Relaxed surfaces of ZnPt (P4/mmm)

Miller indices refer to the conventional cell with roughly a = 2.8 Å, c = 3.5 Å. A slab's termination, or an adsorbate's site, needn't be the most stable one. Unless it was free, the lattice is the bulk crystal's, which may come from another functional.

A (101) slab (7 Pt and 7 Zn atoms), relaxed in r2SCAN:
14
Lattice="2.855 0 0 0 4.4946 0 0 0 27.4502" pbc="T T F"
Zn 0 0.142 7.026
Pt 1.427 2.401 7.215
Pt 1.427 0.427 9.321
Zn 0 2.696 9.337
Zn 0 0.861 11.509
Pt 1.427 3.106 11.531
Pt 1.427 1.301 13.725
Zn 0 3.549 13.725
Zn 0 1.742 15.942
Pt 1.427 3.991 15.92
Pt 1.427 2.175 18.129
Zn 0 4.402 18.113
Pt 1.427 0.202 20.236
Zn 0 2.461 20.424

A (102) slab (22 Pt and 22 Zn atoms), relaxed in r2SCAN:
44
Lattice="2.855 0 0 0 13.3648 0 0 0 30.5341" pbc="T T F"
Zn 0 0.529 7.337
Pt 1.427 8.797 8.009
Pt 1.427 2.449 8.104
Zn 0 4.521 8.466
Zn 0 10.834 8.492
Pt 1.427 12.881 9.207
Pt 1.427 6.409 9.383
Zn 0 1.74 10.128
Zn 0 8.523 10.117
Pt 1.427 3.913 10.785
Pt 1.427 10.635 10.895
Zn 0 6.029 11.55
Zn 0 12.756 11.518
Pt 1.427 1.489 12.312
Pt 1.427 8.159 12.314
Zn 0 3.618 13.016
Zn 0 10.285 13.066
Pt 1.427 5.725 13.776
Pt 1.427 12.418 13.769
Zn 0 1.169 14.538
Zn 0 7.839 14.541
Pt 1.427 3.288 15.267
Pt 1.427 9.971 15.267
Zn 0 5.408 15.996
Zn 0 12.102 15.993
Pt 1.427 0.852 16.758
Pt 1.427 7.524 16.765
Zn 0 2.959 17.518
Zn 0 9.657 17.469
Pt 1.427 5.088 18.222
Pt 1.427 11.783 18.22
Zn 0 0.548 18.984
Zn 0 7.186 19.016
Pt 1.427 9.307 19.639
Pt 1.427 2.664 19.749
Zn 0 4.837 20.406
Zn 0 11.419 20.417
Pt 1.427 0.168 21.151
Pt 1.427 7.06 21.327
Zn 0 9.108 22.042
Zn 0 2.056 22.068
Pt 1.427 4.128 22.43
Pt 1.427 11.145 22.525
Zn 0 6.047 23.197

A (100) slab (10 Pt and 10 Zn atoms), relaxed in r2SCAN:
20
Lattice="2.855 0 0 0 6.9427 0 0 0 28.495" pbc="T T F"
Pt 1.427 5.207 7.359
Zn 0 0.074 8.489
Zn 0 3.398 8.489
Pt 1.427 1.736 9.848
Pt 1.427 5.207 10.057
Zn 0 0.03 11.386
Zn 0 3.441 11.386
Pt 1.427 1.736 12.815
Pt 1.427 5.207 12.829
Zn 0 0 14.247
Zn 0 3.471 14.247
Pt 1.427 1.736 15.666
Pt 1.427 5.207 15.68
Zn 0 3.502 17.109
Zn 0 6.912 17.109
Pt 1.427 1.736 18.438
Pt 1.427 5.207 18.647
Zn 0 3.545 20.006
Zn 0 6.869 20.006
Pt 1.427 1.736 21.136

A (001) slab (10 Pt and 10 Zn atoms), relaxed in r2SCAN:
20
Lattice="2.855 0 0 0 5.71 0 0 0 31.5767" pbc="T T F"
Zn 0 0 7.432
Pt 1.427 1.5 8.874
Pt 1.427 4.21 8.874
Zn 0 0 10.538
Zn 0 2.855 10.615
Pt 1.427 1.416 12.32
Pt 1.427 4.294 12.32
Zn 0 2.855 14.048
Zn 0 0 14.059
Pt 1.427 1.427 15.788
Pt 1.427 4.282 15.788
Zn 0 0 17.529
Zn 0 2.855 17.518
Pt 1.427 1.439 19.257
Pt 1.427 4.271 19.257
Zn 0 0 20.961
Zn 0 2.855 21.039
Pt 1.427 1.355 22.703
Pt 1.427 4.355 22.703
Zn 0 2.855 24.145
